Relaxed structures: R-3m YOF(0001) on C2/m MnPS3(001)

7 cells of YOF(0001) on 3 of MnPS3(001), with [5-4-10] along [010]; the film is strained by +4.2% and +4.2% in the plane and −3.6% along its normal. The learned potential PET-MAD placed the film on the substrate, for up to three pairs of terminations. DFT then relaxed up to 6 Å on each side of the interface, with the rest of the substrate held and the rest of the film rigid, and the same atoms of each slab alone.

The interface (42 F, 18 Mn, 42 O, 18 P, 54 S and 42 Y atoms), relaxed in r2SCAN+rVV10:
216
Lattice="0 10.4383 0 -9.0411 5.2192 0 0 0 50.4" pbc="T T F"
S -2.995 3.523 7.34
S -5.934 5.219 7.347
S -9.023 6.915 7.34
S -2.995 6.915 7.34
S -6.009 8.742 7.34
S -8.947 10.438 7.347
S -2.92 10.438 7.347
S -6.009 12.134 7.34
S -9.023 13.962 7.34
P -3.972 5.219 7.859
P -6.986 10.438 7.859
P -0.959 10.438 7.859
Mn -0.961 3.475 8.957
Mn -6.989 6.963 8.957
Mn -0.961 6.963 8.957
Mn -3.975 8.694 8.957
Mn -3.975 12.182 8.957
Mn -6.989 13.913 8.957
P -3.978 5.219 10.054
P -6.992 10.438 10.054
P -0.964 10.438 10.054
S -1.941 1.696 10.574
S -4.955 3.523 10.574
S -8.044 5.219 10.566
S -2.017 5.219 10.566
S -4.955 6.915 10.574
S -7.968 8.742 10.574
S -1.941 8.742 10.574
S -5.03 10.438 10.566
S -7.968 12.134 10.574
S -1.008 3.523 13.836
S -3.946 5.219 13.844
S -7.035 6.915 13.836
S -1.008 6.915 13.836
S -4.022 8.742 13.836
S -6.96 10.438 13.844
S -0.932 10.438 13.844
S -4.022 12.134 13.836
S -7.035 13.962 13.836
P -8.012 5.219 14.356
P -1.985 5.219 14.356
P -4.998 10.438 14.356
Mn -1.988 1.744 15.453
Mn -5.001 3.475 15.453
Mn -5.001 6.963 15.453
Mn -8.015 8.694 15.453
Mn -1.988 8.694 15.453
Mn -8.015 12.182 15.453
P -8.018 5.219 16.551
P -1.99 5.219 16.551
P -5.004 10.438 16.551
S -2.967 3.523 17.07
S -6.057 5.219 17.062
S -0.029 5.219 17.062
S -8.995 6.915 17.07
S -2.967 6.915 17.07
S -5.981 8.742 17.07
S -3.043 10.438 17.062
S -5.981 12.134 17.07
S -8.995 13.962 17.07
S -2.05 1.703 20.31
S -7.98 5.215 20.333
S -1.96 5.224 20.342
S -5.037 6.917 20.33
S -8.057 8.74 20.312
S -2.035 8.736 20.308
S -4.992 10.439 20.331
S -8.052 12.137 20.336
S -5.047 3.518 20.354
P -9.033 10.434 20.848
P -3.021 10.434 20.825
P -6.02 5.226 20.866
Mn -0.01 1.746 21.915
Mn -3.001 6.963 21.948
Mn -6.025 8.695 21.942
Mn -9.038 13.912 21.934
Mn -3.02 3.478 21.954
Mn -6.033 12.179 21.968
P -9.03 10.427 23.048
P -3.013 10.427 23.018
P -6.034 5.246 23.069
S -1.003 3.512 23.538
S -7.035 6.952 23.541
S -1.045 10.435 23.497
S -4.067 5.238 23.591
S -0.953 6.911 23.573
S -3.964 8.718 23.553
S -7.071 10.424 23.582
S -3.994 12.117 23.573
S -7.012 13.991 23.599
F -3.53 3.096 26.315
F -6.103 5.995 26.296
F -2.295 6.798 26.331
F -8.684 9.053 26.299
F -4.856 9.808 26.304
F -7.438 12.72 26.313
F -0.961 10.529 26.394
Y -3.976 5.3 27.243
Y -1.392 2.33 27.266
Y -7.847 4.551 27.267
Y -0.095 6.053 27.272
Y -6.563 8.301 27.265
Y -2.694 9.025 27.272
Y -5.272 12.008 27.264
O -5.706 3.794 27.773
O -1.807 4.56 27.774
O -8.261 6.805 27.767
O -4.427 7.553 27.771
O -0.535 8.276 27.775
O -6.989 10.521 27.79
O -3.126 11.277 27.772
O -1.39 2.32 29.448
O -7.853 4.559 29.45
O -3.977 5.303 29.439
O -0.101 6.052 29.462
O -6.562 8.289 29.461
O -2.689 9.031 29.451
O -5.267 12.012 29.459
Y -5.695 3.809 29.96
Y -1.824 4.563 29.962
Y -8.278 6.798 29.96
Y -4.415 7.537 29.961
Y -0.533 8.286 29.965
Y -6.989 10.524 29.973
Y -3.118 11.271 29.962
F -3.543 3.07 30.939
F -6.128 6.047 30.94
F -2.259 6.795 30.94
F -8.716 9.031 30.943
F -4.835 9.777 30.944
F -0.964 10.522 30.94
F -7.421 12.765 30.943
F -5.699 3.813 32.323
F -1.824 4.559 32.323
F -8.282 6.795 32.323
F -4.407 7.541 32.323
F -0.532 8.287 32.323
F -6.99 10.524 32.323
F -3.116 11.269 32.323
Y -3.547 3.067 33.3
Y -6.13 6.049 33.3
Y -2.256 6.795 33.3
Y -8.713 9.031 33.3
Y -4.839 9.777 33.3
Y -0.964 10.523 33.3
Y -7.422 12.759 33.3
O -1.394 2.321 33.803
O -7.851 4.558 33.803
O -3.977 5.303 33.803
O -0.102 6.049 33.803
O -6.56 8.286 33.803
O -2.685 9.031 33.803
O -5.268 12.014 33.803
O -3.546 3.067 35.521
O -6.129 6.05 35.521
O -2.254 6.795 35.521
O -8.712 9.032 35.521
O -4.838 9.777 35.521
O -0.963 10.523 35.521
O -7.421 12.76 35.521
Y -1.394 2.321 36.023
Y -7.852 4.558 36.023
Y -3.978 5.304 36.023
Y -0.103 6.049 36.023
Y -6.561 8.286 36.023
Y -2.686 9.032 36.023
Y -5.269 12.014 36.023
F -5.699 3.813 37.002
F -1.824 4.558 37.002
F -8.282 6.795 37.002
F -4.407 7.541 37.002
F -0.532 8.286 37.002
F -6.99 10.523 37.002
F -3.115 11.269 37.002
F -1.393 2.322 38.374
F -7.851 4.559 38.374
F -3.977 5.304 38.374
F -0.102 6.05 38.374
F -6.56 8.287 38.374
F -2.685 9.032 38.374
F -5.268 12.015 38.374
Y -5.696 3.812 39.365
Y -1.821 4.558 39.365
Y -8.279 6.795 39.365
Y -4.404 7.54 39.365
Y -0.529 8.286 39.365
Y -6.987 10.523 39.365
Y -3.112 11.268 39.365
O -3.546 3.067 39.879
O -6.129 6.049 39.879
O -2.255 6.794 39.879
O -8.713 9.031 39.879
O -4.838 9.777 39.879
O -0.963 10.522 39.879
O -7.421 12.759 39.879
O -5.699 3.813 41.555
O -1.824 4.559 41.555
O -8.282 6.796 41.555
O -4.408 7.541 41.555
O -0.533 8.287 41.555
O -6.991 10.524 41.555
O -3.116 11.269 41.555
Y -3.546 3.064 42.076
Y -6.129 6.047 42.076
Y -2.254 6.792 42.076
Y -8.712 9.029 42.076
Y -4.837 9.775 42.076
Y -0.963 10.52 42.076
Y -7.421 12.757 42.076
F -1.395 2.327 43.044
F -7.853 4.564 43.044
F -3.978 5.309 43.044
F -0.103 6.055 43.044
F -6.561 8.291 43.044
F -2.686 9.037 43.044
F -5.27 12.019 43.044

The strained slab of R-3m YOF(0001) alone (42 F, 42 O and 42 Y atoms), relaxed in r2SCAN+rVV10:
126
Lattice="0 10.4383 0 -9.0411 5.2192 0 0 0 30.24" pbc="T T F"
F -3.545 3.07 6.752
F -6.128 6.052 6.752
F -2.254 6.798 6.751
F -8.712 9.034 6.752
F -4.836 9.78 6.752
F -0.962 10.525 6.752
F -7.42 12.762 6.751
Y -1.393 2.323 7.721
Y -7.851 4.559 7.721
Y -3.976 5.306 7.721
Y -0.101 6.051 7.721
Y -6.56 8.288 7.721
Y -2.685 9.033 7.721
Y -5.268 12.015 7.721
O -5.698 3.815 8.234
O -1.823 4.56 8.234
O -8.281 6.797 8.234
O -4.407 7.543 8.234
O -0.532 8.288 8.234
O -6.99 10.525 8.234
O -3.115 11.271 8.234
O -1.393 2.323 9.912
O -7.851 4.56 9.912
O -3.976 5.306 9.912
O -0.101 6.052 9.912
O -6.56 8.288 9.912
O -2.685 9.034 9.912
O -5.268 12.016 9.912
Y -5.699 3.815 10.424
Y -1.824 4.561 10.424
Y -8.282 6.797 10.425
Y -4.407 7.543 10.425
Y -0.532 8.289 10.424
Y -6.991 10.525 10.425
Y -3.116 11.271 10.425
F -3.546 3.069 11.404
F -6.129 6.051 11.404
F -2.254 6.797 11.404
F -8.712 9.034 11.404
F -4.838 9.78 11.404
F -0.963 10.525 11.404
F -7.421 12.762 11.404
F -5.699 3.816 12.79
F -1.824 4.562 12.79
F -8.282 6.798 12.79
F -4.407 7.544 12.79
F -0.533 8.29 12.79
F -6.991 10.526 12.79
F -3.116 11.272 12.79
Y -3.547 3.07 13.766
Y -6.131 6.052 13.766
Y -2.256 6.798 13.766
Y -8.714 9.034 13.766
Y -4.839 9.78 13.766
Y -0.964 10.525 13.766
Y -7.422 12.762 13.766
O -1.394 2.324 14.27
O -7.852 4.561 14.27
O -3.977 5.306 14.27
O -0.102 6.052 14.27
O -6.56 8.289 14.27
O -2.685 9.034 14.27
O -5.269 12.016 14.27
O -3.546 3.07 15.988
O -6.129 6.052 15.988
O -2.255 6.798 15.988
O -8.713 9.035 15.988
O -4.838 9.78 15.988
O -0.963 10.526 15.988
O -7.421 12.763 15.988
Y -1.395 2.324 16.49
Y -7.853 4.561 16.49
Y -3.978 5.307 16.49
Y -0.103 6.052 16.49
Y -6.561 8.289 16.49
Y -2.686 9.035 16.49
Y -5.269 12.017 16.49
F -5.699 3.816 17.469
F -1.824 4.561 17.469
F -8.282 6.798 17.469
F -4.407 7.544 17.469
F -0.532 8.289 17.469
F -6.99 10.526 17.469
F -3.116 11.272 17.469
F -1.394 2.325 18.841
F -7.852 4.562 18.841
F -3.977 5.307 18.841
F -0.102 6.053 18.841
F -6.56 8.29 18.841
F -2.685 9.035 18.841
F -5.269 12.018 18.841
Y -5.696 3.815 19.832
Y -1.821 4.561 19.832
Y -8.279 6.798 19.832
Y -4.404 7.543 19.832
Y -0.529 8.289 19.832
Y -6.987 10.526 19.832
Y -3.113 11.271 19.832
O -3.546 3.069 20.346
O -6.13 6.052 20.346
O -2.255 6.797 20.346
O -8.713 9.034 20.346
O -4.838 9.78 20.346
O -0.963 10.525 20.346
O -7.421 12.762 20.346
O -5.699 3.816 22.022
O -1.825 4.562 22.022
O -8.283 6.798 22.022
O -4.408 7.544 22.022
O -0.533 8.29 22.022
O -6.991 10.527 22.022
O -3.116 11.272 22.022
Y -3.546 3.067 22.543
Y -6.129 6.05 22.543
Y -2.255 6.795 22.543
Y -8.712 9.032 22.543
Y -4.838 9.778 22.543
Y -0.963 10.523 22.543
Y -7.421 12.76 22.543
F -1.395 2.33 23.511
F -7.853 4.566 23.511
F -3.978 5.312 23.511
F -0.103 6.058 23.511
F -6.561 8.294 23.511
F -2.687 9.04 23.511
F -5.27 12.022 23.511
